Relaxed structures from a DFT study of the coincidence interface of Al3Sc(111) with N-terminated WC-type TaN(0001)

They can include metastable forms and reference structures, such as a clean host or a free molecule. Learned potentials proposed many of the starting structures, and made any amorphous part.

A slab (Al33N48Sc11Ta36), relaxed in r2SCAN with the first 24 atoms held:
128
Lattice="8.6688 5.0049 0 -8.6688 5.0049 0 0 0 30.4006" pbc="T T F"
Ta -2.89 1.668 22.958
Ta 0 1.668 22.958
Ta 2.889 1.668 22.958
Ta -7.224 4.17 22.958
Ta -4.335 4.17 22.958
Ta -1.445 4.17 22.958
Ta 1.444 4.17 22.958
Ta 4.334 4.17 22.958
Ta 7.224 4.17 22.958
Ta -2.89 6.673 22.958
Ta 0 6.673 22.958
Ta 2.889 6.673 22.958
N -1.445 0.834 24.401
N 1.444 0.834 24.401
N -5.78 3.336 24.401
N -2.89 3.336 24.401
N 0 3.336 24.401
N 2.889 3.336 24.401
N 5.779 3.336 24.401
N -4.335 5.839 24.401
N -1.445 5.839 24.401
N 1.444 5.839 24.401
N 4.334 5.839 24.401
N 0 8.341 24.401
Al -1.534 2.44 7.318
Al 1.424 2.431 7.332
Al -5.83 5.002 7.333
Al -0.057 4.991 7.303
Al 5.727 4.997 7.309
Al -4.429 7.443 7.325
Al -1.463 7.445 7.315
Al 1.366 7.432 7.31
Al 4.311 7.434 7.299
Sc -2.943 4.961 7.461
Sc 2.835 4.956 7.472
Sc -0.053 9.961 7.486
Al -2.942 3.271 9.768
Sc -0.053 3.271 9.797
Al 2.836 3.272 9.795
Al -7.255 5.803 9.795
Al -4.407 5.798 9.778
Al -1.46 5.8 9.755
Al 1.367 5.807 9.774
Al 4.319 5.815 9.755
Al 7.141 5.8 9.786
Sc -2.939 8.284 9.792
Al -0.059 8.277 9.792
Sc 2.827 8.296 9.786
Al -4.404 4.124 12.128
Al -1.481 4.102 12.098
Al 4.324 4.132 12.143
Al 2.822 6.662 12.114
Al 1.378 4.112 12.157
Sc -5.808 6.643 12.196
Sc -0.051 6.628 12.165
Sc 5.71 6.647 12.172
Al -2.914 6.662 12.179
Al -1.464 9.148 12.183
Al 1.371 9.145 12.242
Al -0.073 1.59 12.274
Sc -2.811 4.931 14.531
Sc 2.982 5.126 14.561
Al 1.416 2.438 14.685
Al 4.336 2.507 14.657
Al -5.874 5.022 14.684
Al 1.405 7.548 14.728
Al -1.439 7.589 14.723
Al -1.428 2.339 14.762
N 0.013 3.24 15.703
N 2.889 3.31 15.709
N -5.862 3.401 15.704
N -4.371 5.836 15.712
N -2.915 8.266 15.71
N 1.493 0.869 15.794
N -2.817 3.294 15.753
N -1.452 5.896 15.769
N 1.466 5.908 15.764
N -0.016 8.288 15.753
N -1.448 0.859 15.855
N 4.324 5.842 15.863
Ta 0.011 1.639 17.146
Ta -4.33 4.146 17.091
Ta -1.407 4.185 17.098
Ta 1.432 4.19 17.088
Ta 4.347 4.173 17.119
Ta 7.211 4.197 17.076
Ta -2.9 6.655 17.149
Ta -0.002 6.651 17.134
Ta 2.903 6.703 17.124
Ta 5.755 6.663 17.113
Ta 1.406 9.197 17.132
Ta 2.903 1.676 17.168
N -2.884 3.342 18.576
N 0.006 3.335 18.577
N 2.886 3.348 18.59
N -5.783 3.35 18.582
N -7.216 5.838 18.604
N -4.334 5.823 18.595
N -1.45 5.835 18.589
N 1.454 5.838 18.584
N 4.326 5.832 18.593
N 7.219 5.836 18.59
N -2.886 8.341 18.583
N -0.01 8.341 18.586
Ta -2.891 1.669 20.021
Ta -0.001 1.668 20.028
Ta 2.891 1.669 20.033
Ta -4.334 4.168 20.017
Ta -1.444 4.168 20.016
Ta 1.445 4.172 20.016
Ta 4.334 4.171 20.023
Ta 7.222 4.17 20.016
Ta -2.89 6.672 20.027
Ta -0.001 6.673 20.023
Ta 2.888 6.675 20.023
Ta 1.442 9.175 20.025
N 1.444 0.834 21.442
N -5.78 3.337 21.438
N -2.889 3.337 21.436
N 0.001 3.338 21.437
N 2.889 3.339 21.439
N 5.779 3.336 21.439
N -4.334 5.836 21.44
N -1.445 5.836 21.438
N 1.444 5.839 21.437
N 4.333 5.84 21.439
N 7.222 5.838 21.438
N -0.003 8.341 21.438

A slab (Al39N48Sc13Ta36), relaxed in r2SCAN with the first 24 atoms held:
136
Lattice="8.6688 5.0049 0 -8.6688 5.0049 0 0 0 30.4006" pbc="T T F"
Ta -1.445 0.834 22.958
Ta 1.445 0.834 22.958
Ta -5.779 3.337 22.958
Ta -2.89 3.337 22.958
Ta 0 3.337 22.958
Ta 2.89 3.337 22.958
Ta 5.779 3.337 22.958
Ta -4.334 5.839 22.958
Ta -1.445 5.839 22.958
Ta 1.445 5.839 22.958
Ta 4.334 5.839 22.958
Ta 0 8.342 22.958
N -2.89 1.668 24.401
N 0 1.668 24.401
N 2.89 1.668 24.401
N -7.224 4.171 24.401
N -4.334 4.171 24.401
N -1.445 4.171 24.401
N 1.445 4.171 24.401
N 4.334 4.171 24.401
N 7.224 4.171 24.401
N -2.89 6.673 24.401
N 0 6.673 24.401
N 2.89 6.673 24.401
Al 0.372 3.111 5.1
Al -6.823 5.578 5.112
Al -3.993 5.578 5.122
Al -1.041 5.577 5.126
Al 1.792 5.574 5.104
Al 4.74 5.569 5.113
Al 7.573 5.566 5.118
Al -2.51 8.12 5.119
Al 3.266 8.12 5.103
Sc -2.517 3.084 5.289
Sc 3.263 3.089 5.29
Sc 0.381 8.092 5.296
Sc 0.373 1.409 7.645
Al -3.988 3.929 7.563
Al -1.056 3.923 7.557
Al 1.788 3.93 7.553
Al 4.74 3.933 7.567
Al -5.404 6.416 7.581
Al 0.374 6.41 7.577
Sc 3.266 6.412 7.633
Al 6.155 6.393 7.569
Al -1.089 8.933 7.582
Al 1.847 8.935 7.569
Sc -2.515 6.419 7.652
Sc 0.36 4.747 9.852
Sc 6.157 4.75 9.908
Sc -5.416 4.777 9.877
Al -2.538 4.721 10.032
Al 4.715 7.266 10.037
Al -1.072 2.259 10.051
Al 1.816 2.275 10.055
Al 3.273 4.708 10.059
Al -3.97 7.266 10.096
Al -1.065 7.257 10.115
Al 1.812 7.262 10.082
Al 0.358 9.716 10.076
Al -5.263 3.199 12.268
Al -1.065 5.39 12.266
Al 1.74 5.428 12.272
Al -6.825 5.607 12.334
Al 4.647 5.617 12.327
Al 7.536 5.596 12.303
Al 0.303 3.047 12.355
Al -3.992 5.639 12.361
Sc 2.856 3.316 14.354
Sc -2.861 3.38 14.353
Sc -1.682 7.339 14.484
Sc 1.656 7.394 14.522
Al 0.011 0.22 14.688
Al 0.021 4.761 14.677
Al -5.56 5.125 14.693
Al 5.584 5.163 14.753
N -7.201 4.233 15.625
N 7.177 4.222 15.577
N -0.013 6.604 15.648
N -2.909 1.713 15.769
N -1.438 4.136 15.765
N 1.451 4.128 15.764
N -4.303 4.189 15.772
N 4.311 4.173 15.754
N -5.748 6.687 15.776
N 0.004 1.633 15.851
N -2.885 6.676 15.861
N 2.88 6.682 15.872
Ta -1.452 0.842 17.121
Ta 1.455 0.84 17.127
Ta -5.776 3.342 17.122
Ta -2.891 3.34 17.14
Ta 0.002 3.288 17.111
Ta 2.895 3.338 17.137
Ta 5.775 3.341 17.115
Ta -1.442 5.831 17.113
Ta 1.444 5.829 17.116
Ta -4.302 5.858 17.13
Ta 4.301 5.86 17.126
Ta -0.006 8.334 17.074
N -0.001 1.657 18.586
N -4.336 4.176 18.597
N -1.438 4.167 18.592
N 1.44 4.166 18.591
N 4.336 4.176 18.593
N -5.775 6.673 18.598
N -2.88 6.681 18.59
N 0 6.681 18.575
N 2.879 6.68 18.59
N 5.774 6.673 18.595
N -1.44 9.171 18.576
N 1.437 9.17 18.577
Ta -5.781 3.339 20.023
Ta -2.889 3.337 20.027
Ta 0 3.334 20.023
Ta 2.889 3.337 20.026
Ta 5.78 3.34 20.021
Ta -7.223 5.836 20.023
Ta -4.332 5.842 20.028
Ta -1.442 5.839 20.021
Ta 1.441 5.838 20.021
Ta 4.332 5.841 20.027
Ta 7.222 5.836 20.022
Ta -0.001 8.342 20.007
N -0.001 1.666 21.439
N 2.89 1.668 21.44
N -4.335 4.172 21.441
N -1.443 4.171 21.439
N 1.443 4.171 21.439
N 4.335 4.172 21.44
N -2.886 6.675 21.439
N 0 6.675 21.435
N 2.886 6.675 21.439
N 5.779 6.672 21.44
N -1.443 9.175 21.436
N 1.442 9.174 21.437

A slab (Al36N48Sc12Ta36), relaxed in r2SCAN with the first 24 atoms held:
132
Lattice="8.6688 5.0049 0 -8.6688 5.0049 0 0 0 30.4006" pbc="T T F"
Ta -2.89 1.668 22.958
Ta -0.001 1.668 22.958
Ta 2.889 1.668 22.958
Ta -7.225 4.17 22.958
Ta -4.335 4.17 22.958
Ta -1.445 4.17 22.958
Ta 1.444 4.17 22.958
Ta 4.334 4.17 22.958
Ta 7.223 4.17 22.958
Ta -2.89 6.673 22.958
Ta -0.001 6.673 22.958
Ta 2.889 6.673 22.958
N -1.445 0.834 24.401
N 1.444 0.834 24.401
N -5.78 3.336 24.401
N -2.89 3.336 24.401
N -0.001 3.336 24.401
N 2.889 3.336 24.401
N 5.779 3.336 24.401
N -4.335 5.839 24.401
N -1.445 5.839 24.401
N 1.444 5.839 24.401
N 4.334 5.839 24.401
N -0.001 8.341 24.401
Al -4.318 2.492 7.256
Al -1.462 2.492 7.256
Al 1.461 2.492 7.256
Al 4.317 2.492 7.256
Al -5.78 5.024 7.256
Al -0.001 5.024 7.256
Al 5.779 5.024 7.256
Al -1.429 7.497 7.256
Al 1.427 7.497 7.256
Sc -0.001 0 7.403
Sc -2.89 5.005 7.403
Sc 2.889 5.005 7.403
Al -1.467 0.846 9.701
Al 1.466 0.846 9.701
Al -2.89 3.311 9.701
Al 2.889 3.311 9.701
Al -4.357 5.851 9.701
Al -1.424 5.851 9.701
Al 1.423 5.851 9.701
Al 4.356 5.851 9.701
Al -0.001 8.316 9.701
Sc -5.78 3.336 9.811
Sc -0.001 3.336 9.811
Sc 5.779 3.336 9.811
Sc -2.89 1.668 12.115
Al -0.001 1.688 12.128
Sc 2.889 1.668 12.115
Al -7.208 4.161 12.128
Al -4.352 4.161 12.128
Al -1.428 4.161 12.128
Al 1.427 4.161 12.128
Al 4.351 4.161 12.128
Al 7.207 4.161 12.128
Al -2.89 6.693 12.128
Sc -0.001 6.673 12.115
Al 2.889 6.693 12.128
Sc -0.001 0 14.411
Sc -2.89 5.005 14.411
Sc 2.889 5.005 14.411
Al -4.291 2.477 14.548
Al -1.489 2.477 14.548
Al 1.488 2.477 14.548
Al 4.29 2.477 14.548
Al -5.78 5.055 14.548
Al -0.001 5.055 14.548
Al 5.779 5.055 14.548
Al -1.402 7.482 14.548
Al 1.401 7.482 14.548
N -5.78 3.336 15.62
N -0.001 3.336 15.62
N 5.779 3.336 15.62
N -1.475 0.851 15.723
N 1.474 0.851 15.723
N -2.89 3.302 15.723
N 2.889 3.302 15.723
N -4.364 5.856 15.723
N -1.416 5.856 15.723
N 1.415 5.856 15.723
N 4.363 5.856 15.723
N -0.001 8.307 15.723
Ta -2.89 1.668 17.14
Ta -0.001 1.666 17.12
Ta 2.889 1.668 17.14
Ta -7.227 4.172 17.12
Ta -4.333 4.172 17.12
Ta -1.447 4.172 17.12
Ta 1.446 4.172 17.12
Ta 4.332 4.172 17.12
Ta 7.226 4.172 17.12
Ta -2.89 6.671 17.12
Ta -0.001 6.673 17.14
Ta 2.889 6.671 17.12
N -1.44 0.831 18.566
N 1.439 0.831 18.566
N -5.78 3.336 18.558
N -2.89 3.342 18.566
N -0.001 3.336 18.558
N 2.889 3.342 18.566
N 5.779 3.336 18.558
N -4.33 5.836 18.566
N -1.45 5.836 18.566
N 1.449 5.836 18.566
N 4.329 5.836 18.566
N -0.001 8.347 18.566
Ta -2.89 1.668 20.025
Ta -0.001 1.668 20.021
Ta 2.889 1.668 20.025
Ta -7.224 4.17 20.021
Ta -4.335 4.17 20.021
Ta -1.445 4.17 20.021
Ta 1.444 4.17 20.021
Ta 4.334 4.17 20.021
Ta 7.223 4.17 20.021
Ta -2.89 6.673 20.021
Ta -0.001 6.673 20.025
Ta 2.889 6.673 20.021
N -1.445 0.834 21.428
N 1.444 0.834 21.428
N -5.78 3.336 21.428
N -2.89 3.337 21.428
N -0.001 3.336 21.428
N 2.889 3.337 21.428
N 5.779 3.336 21.428
N -4.334 5.838 21.428
N -1.446 5.838 21.428
N 1.445 5.838 21.428
N 4.333 5.838 21.428
N -0.001 8.342 21.428

A slab (Al45N48Sc15Ta36), relaxed in r2SCAN with the first 24 atoms held:
144
Lattice="8.6688 5.0049 0 -8.6688 5.0049 0 0 0 30.4006" pbc="T T F"
Ta -2.89 1.668 22.958
Ta 0 1.668 22.958
Ta 2.89 1.668 22.958
Ta -7.224 4.171 22.958
Ta -4.334 4.171 22.958
Ta -1.445 4.171 22.958
Ta 1.445 4.171 22.958
Ta 4.334 4.171 22.958
Ta 7.224 4.171 22.958
Ta -2.89 6.673 22.958
Ta 0 6.673 22.958
Ta 2.89 6.673 22.958
N -1.445 0.834 24.401
N 1.445 0.834 24.401
N -5.779 3.337 24.401
N -2.89 3.337 24.401
N 0 3.337 24.401
N 2.89 3.337 24.401
N 5.779 3.337 24.401
N -4.334 5.839 24.401
N -1.445 5.839 24.401
N 1.445 5.839 24.401
N 4.334 5.839 24.401
N 0 8.342 24.401
Al 0.021 1.681 4.899
Al -4.325 4.147 4.893
Al -1.412 4.145 4.895
Al 1.44 4.138 4.895
Al 4.38 4.135 4.894
Al -2.869 6.668 4.896
Al 2.911 6.683 4.892
Al -1.45 9.138 4.901
Al 1.487 9.147 4.891
Sc -5.757 6.655 5.049
Sc 0.02 6.653 5.047
Sc 5.799 6.656 5.042
Al -4.333 2.501 7.343
Al -1.405 2.502 7.346
Al 1.446 2.496 7.348
Al -5.756 4.965 7.347
Al 0.015 4.961 7.349
Al 5.799 4.962 7.341
Al -4.29 7.502 7.35
Al 1.483 7.501 7.34
Sc 2.908 4.987 7.41
Al -1.445 7.497 7.354
Sc 0.021 9.992 7.415
Sc -2.87 4.99 7.458
Al 2.907 3.313 9.735
Al -7.2 5.83 9.737
Al 1.457 5.827 9.731
Al 4.356 5.824 9.722
Al 7.243 5.819 9.72
Al 0.019 8.312 9.736
Al -2.873 3.32 9.753
Sc 0.011 3.32 9.785
Al -4.317 5.822 9.771
Al -1.428 5.819 9.777
Sc -2.869 8.319 9.786
Sc 2.904 8.331 9.755
Sc 5.843 6.594 12.05
Al 0.018 1.678 12.136
Sc 2.873 1.686 12.107
Al 4.369 4.133 12.137
Al -7.167 4.15 12.143
Al 1.43 4.155 12.124
Sc 0.05 6.669 12.11
Al 2.935 6.661 12.096
Al -1.435 9.121 12.136
Al -4.275 4.19 12.162
Al -1.459 4.163 12.225
Al -2.873 6.635 12.221
Sc 2.871 4.969 14.405
Sc 0.008 10.002 14.404
Sc -4.308 2.536 14.52
Al -1.468 2.477 14.528
Al 1.486 2.469 14.544
Al -2.877 5.033 14.547
Al 5.797 5.041 14.529
Al -5.764 5.092 14.535
Al -0.027 5.057 14.538
Al -4.366 7.459 14.538
Al -1.405 7.461 14.539
Al 1.375 7.47 14.547
N 0 3.34 15.608
N -2.886 8.326 15.606
N -1.468 0.852 15.724
N 1.481 0.856 15.723
N 2.893 3.283 15.724
N -5.852 3.389 15.677
N -2.827 3.397 15.718
N -4.306 5.831 15.687
N -1.466 5.831 15.68
N 1.401 5.848 15.724
N 4.365 5.805 15.737
N -0.014 8.297 15.722
Ta -2.889 1.673 17.125
Ta 0 1.665 17.117
Ta -4.335 4.171 17.126
Ta -1.436 4.174 17.132
Ta 1.448 4.17 17.117
Ta 4.333 4.164 17.114
Ta 7.225 4.172 17.116
Ta -5.775 6.67 17.141
Ta -2.889 6.674 17.132
Ta -0.004 6.67 17.14
Ta 2.89 6.671 17.108
Ta 1.434 9.181 17.123
N -1.442 0.832 18.559
N 1.441 0.835 18.565
N -2.889 3.341 18.563
N 0.004 3.334 18.557
N 2.889 3.34 18.563
N 5.78 3.338 18.556
N -4.33 5.837 18.566
N -1.449 5.838 18.567
N 1.449 5.837 18.56
N 4.331 5.838 18.558
N -0.004 8.344 18.565
N 2.888 8.34 18.556
Ta -2.89 1.668 20.021
Ta 0 1.669 20.02
Ta 2.889 1.668 20.026
Ta -7.224 4.17 20.021
Ta -4.335 4.17 20.022
Ta -1.444 4.17 20.023
Ta 1.445 4.17 20.02
Ta 4.335 4.171 20.019
Ta 7.223 4.171 20.02
Ta -2.889 6.674 20.024
Ta 0 6.673 20.026
Ta 2.889 6.673 20.018
N -1.445 0.834 21.426
N 1.444 0.834 21.427
N -5.779 3.336 21.426
N -2.89 3.336 21.426
N 0.001 3.336 21.427
N 2.89 3.338 21.426
N 5.779 3.338 21.427
N -4.334 5.839 21.428
N -1.445 5.839 21.428
N 1.446 5.839 21.426
N 4.334 5.839 21.425
N 0 8.342 21.427

A periodic cell (Al54N48Sc18Ta36), relaxed in r2SCAN with the first 36 atoms held:
156
Lattice="8.6688 5.0049 0 -8.6688 5.0049 0 -2.8896 1.6683 22.9648" pbc="T T T"
Al -1.473 0.85 0.587
Al -2.89 3.304 0.587
Al 2.889 3.304 0.587
Al -7.196 5.854 0.587
Al -4.362 5.854 0.587
Al -1.417 5.854 0.587
Al 1.417 5.854 0.587
Al 4.362 5.854 0.587
Al 0 8.309 0.587
Sc -5.779 3.336 0.828
Sc 0 3.336 0.828
Sc -2.89 8.341 0.828
Ta -2.89 1.668 20.975
Ta -7.229 4.173 20.981
Ta -4.33 4.173 20.981
Ta -1.45 4.173 20.981
Ta 1.45 4.173 20.981
Ta -8.669 6.667 20.981
Ta -5.779 6.673 20.975
Ta -2.89 6.667 20.981
Ta 0 6.673 20.975
Ta 2.889 6.667 20.981
Ta -4.339 9.178 20.981
Ta -1.44 9.178 20.981
N -5.779 3.336 22.345
N 0 3.336 22.345
N -2.89 8.341 22.345
N -2.89 3.285 22.416
N -10.158 5.864 22.416
N -7.18 5.864 22.416
N -4.379 5.864 22.416
N -1.401 5.864 22.416
N 1.401 5.864 22.416
N 4.378 5.864 22.416
N -5.779 8.29 22.416
N 0 8.29 22.416
Sc -2.89 1.668 2.991
Sc -5.779 6.673 2.991
Sc 0 6.673 2.991
Al 0 1.64 3.108
Al -7.248 4.184 3.108
Al -4.311 4.184 3.108
Al -1.469 4.184 3.108
Al 1.469 4.184 3.108
Al 4.31 4.184 3.108
Al -2.89 6.645 3.108
Al 2.889 6.645 3.108
Al -1.421 9.189 3.108
Al -4.326 2.497 5.439
Al -1.453 2.497 5.439
Al 1.453 2.497 5.439
Sc -8.669 5.004 5.445
Al -5.779 5.014 5.439
Sc -2.89 5.004 5.445
Al 0 5.014 5.439
Sc 2.889 5.004 5.445
Al 5.779 5.014 5.439
Al -4.343 7.502 5.439
Al -1.437 7.502 5.439
Al 1.437 7.502 5.439
Al -1.451 0.837 7.798
Sc -5.779 3.336 7.844
Al -2.89 3.329 7.798
Sc 0 3.336 7.844
Al 2.889 3.329 7.798
Al -7.218 5.842 7.798
Al -4.341 5.842 7.798
Al -1.439 5.842 7.798
Al 1.438 5.842 7.798
Al 4.341 5.842 7.798
Sc -2.89 8.341 7.844
Al 0 8.334 7.798
Sc -2.89 1.668 10.174
Al 0 1.678 10.191
Al -7.215 4.165 10.191
Al -4.344 4.165 10.191
Al -1.436 4.165 10.191
Al 1.435 4.165 10.191
Al 4.344 4.165 10.191
Sc -5.779 6.673 10.174
Al -2.89 6.683 10.191
Sc 0 6.673 10.174
Al 2.889 6.683 10.191
Al -1.454 9.17 10.191
Sc -8.669 5.004 12.443
Sc -2.89 5.004 12.443
Sc 2.889 5.004 12.443
Al -4.29 2.476 12.598
Al -1.49 2.476 12.598
Al -5.779 5.056 12.598
Al 0 5.056 12.598
Al -7.179 7.481 12.598
Al -4.379 7.481 12.598
Al -1.4 7.481 12.598
Al 1.4 7.481 12.598
Al -2.89 10.061 12.598
N -5.779 3.336 13.686
N 0 3.336 13.686
N -2.89 8.341 13.686
N -2.89 3.302 13.788
N -10.143 5.855 13.788
N -7.195 5.855 13.788
N -4.364 5.855 13.788
N -1.416 5.855 13.788
N 1.416 5.855 13.788
N 4.363 5.855 13.788
N -5.779 8.307 13.788
N 0 8.307 13.788
Ta -2.89 1.668 15.199
Ta -7.227 4.172 15.177
Ta -4.332 4.172 15.177
Ta -1.447 4.172 15.177
Ta 1.447 4.172 15.177
Ta -8.669 6.67 15.177
Ta -5.779 6.673 15.199
Ta -2.89 6.67 15.177
Ta 0 6.673 15.199
Ta 2.889 6.67 15.177
Ta -4.337 9.176 15.177
Ta -1.442 9.176 15.177
N -5.779 3.336 16.628
N -2.89 3.341 16.637
N 0 3.336 16.628
N -10.109 5.836 16.637
N -7.229 5.836 16.637
N -4.33 5.836 16.637
N -1.449 5.836 16.637
N 1.449 5.836 16.637
N 4.33 5.836 16.637
N -5.779 8.346 16.637
N -2.89 8.341 16.628
N 0 8.346 16.637
Ta -2.89 1.668 18.085
Ta -7.224 4.17 18.08
Ta -4.335 4.17 18.08
Ta -1.445 4.17 18.08
Ta 1.444 4.17 18.08
Ta -8.669 6.673 18.08
Ta -5.779 6.673 18.085
Ta -2.89 6.673 18.08
Ta 0 6.673 18.085
Ta 2.889 6.673 18.08
Ta -4.334 9.175 18.08
Ta -1.445 9.175 18.08
N -5.779 3.336 19.523
N -2.89 3.339 19.528
N 0 3.336 19.523
N -10.111 5.837 19.528
N -7.227 5.837 19.528
N -4.332 5.837 19.528
N -1.448 5.837 19.528
N 1.447 5.837 19.528
N 4.332 5.837 19.528
N -5.779 8.344 19.528
N -2.89 8.341 19.523
N 0 8.344 19.528

A slab (Al54N48Sc18Ta36), relaxed in r2SCAN with the first 36 atoms held:
156
Lattice="8.6688 5.0049 0 -8.6688 5.0049 0 0 0 34.8768" pbc="T T F"
Ta -2.89 1.667 13.788
Ta 0 1.662 13.795
Ta 2.89 1.667 13.788
Ta -7.229 4.173 13.795
Ta -4.33 4.173 13.795
Ta -1.45 4.173 13.795
Ta 1.45 4.173 13.795
Ta 4.33 4.173 13.795
Ta 7.229 4.173 13.795
Ta -2.89 6.667 13.795
Ta 0 6.672 13.788
Ta 2.89 6.667 13.795
N -1.489 0.859 15.23
N 1.489 0.859 15.23
N -5.779 3.336 15.159
N -2.89 3.285 15.23
N 0 3.336 15.159
N 2.89 3.285 15.23
N 5.779 3.336 15.159
N -4.378 5.864 15.23
N -1.401 5.864 15.23
N 1.401 5.864 15.23
N 4.378 5.864 15.23
N 0 8.29 15.23
Al -4.362 2.518 16.366
Al -1.417 2.518 16.366
Al 1.417 2.518 16.366
Al 4.362 2.518 16.366
Al -5.779 4.972 16.366
Al 0 4.972 16.366
Al 5.779 4.972 16.366
Al -1.473 7.523 16.366
Al 1.473 7.523 16.366
Sc 0 -0.001 16.607
Sc -2.89 5.004 16.607
Sc 2.89 5.004 16.607
N -1.445 0.833 6.863
N 1.445 0.833 6.863
N -5.779 3.336 6.863
N -2.89 3.336 6.863
N 0 3.336 6.863
N 2.89 3.336 6.863
N 5.779 3.336 6.863
N -4.335 5.838 6.863
N -1.445 5.838 6.863
N 1.445 5.838 6.863
N 4.335 5.838 6.863
N 0 8.34 6.863
Ta -2.89 1.667 7.921
Ta 0 1.667 7.92
Ta 2.89 1.667 7.921
Ta -7.224 4.17 7.92
Ta -4.334 4.17 7.92
Ta -1.445 4.17 7.92
Ta 1.445 4.17 7.92
Ta 4.334 4.17 7.92
Ta 7.224 4.17 7.92
Ta -2.89 6.672 7.92
Ta 0 6.672 7.921
Ta 2.89 6.672 7.92
N -1.445 0.833 9.496
N 1.445 0.833 9.496
N -5.779 3.336 9.495
N -2.89 3.336 9.496
N 0 3.336 9.495
N 2.89 3.336 9.496
N 5.779 3.336 9.495
N -4.334 5.838 9.496
N -1.445 5.838 9.496
N 1.445 5.838 9.496
N 4.334 5.838 9.496
N 0 8.341 9.496
Ta -2.89 1.667 10.897
Ta 0 1.668 10.897
Ta 2.89 1.667 10.897
Ta -7.224 4.17 10.897
Ta -4.335 4.17 10.897
Ta -1.445 4.17 10.897
Ta 1.445 4.17 10.897
Ta 4.335 4.17 10.897
Ta 7.224 4.17 10.897
Ta -2.89 6.672 10.897
Ta 0 6.672 10.897
Ta 2.89 6.672 10.897
N -1.442 0.832 12.358
N 1.442 0.832 12.358
N -5.779 3.336 12.352
N -2.89 3.338 12.358
N 0 3.336 12.352
N 2.89 3.338 12.358
N 5.779 3.336 12.352
N -4.332 5.837 12.358
N -1.447 5.837 12.358
N 1.447 5.837 12.358
N 4.332 5.837 12.358
N 0 8.343 12.358
Sc -5.779 3.336 18.779
Sc 0 3.336 18.779
Sc 5.779 3.336 18.779
Al -1.471 0.849 18.89
Al 1.471 0.849 18.89
Al -2.89 3.305 18.89
Al 2.89 3.305 18.89
Al -4.361 5.853 18.89
Al -1.418 5.853 18.89
Al 1.418 5.853 18.89
Al 4.361 5.853 18.89
Al 0 8.31 18.89
Sc -2.89 1.667 21.227
Al 0 1.674 21.225
Sc 2.89 1.667 21.227
Al -7.218 4.166 21.225
Al -4.34 4.166 21.225
Al -1.439 4.166 21.225
Al 1.439 4.166 21.225
Al 4.34 4.166 21.225
Al 7.218 4.166 21.225
Al -2.89 6.679 21.225
Sc 0 6.672 21.227
Al 2.89 6.679 21.225
Sc 0 -0.001 23.602
Al -4.339 2.504 23.595
Al -1.441 2.504 23.595
Al 1.441 2.504 23.595
Al 4.339 2.504 23.595
Al -5.779 4.999 23.595
Sc -2.89 5.004 23.602
Al 0 4.999 23.595
Sc 2.89 5.004 23.602
Al 5.779 4.999 23.595
Al -1.449 7.509 23.595
Al 1.449 7.509 23.595
Sc -5.779 3.336 25.932
Sc 0 3.336 25.932
Sc 5.779 3.336 25.932
Al -1.417 0.817 26.003
Al 1.417 0.817 26.003
Al -2.89 3.368 26.003
Al 2.89 3.368 26.003
Al -4.307 5.822 26.003
Al -1.472 5.822 26.003
Al 1.472 5.822 26.003
Al 4.307 5.822 26.003
Al 0 8.372 26.003
Sc -2.89 1.667 28.286
Sc 2.89 1.667 28.286
Sc 0 6.672 28.286
Al 0 1.64 28.458
Al -7.248 4.184 28.458
Al -4.311 4.184 28.458
Al -1.469 4.184 28.458
Al 1.469 4.184 28.458
Al 4.311 4.184 28.458
Al 7.248 4.184 28.458
Al -2.89 6.645 28.458
Al 2.89 6.645 28.458
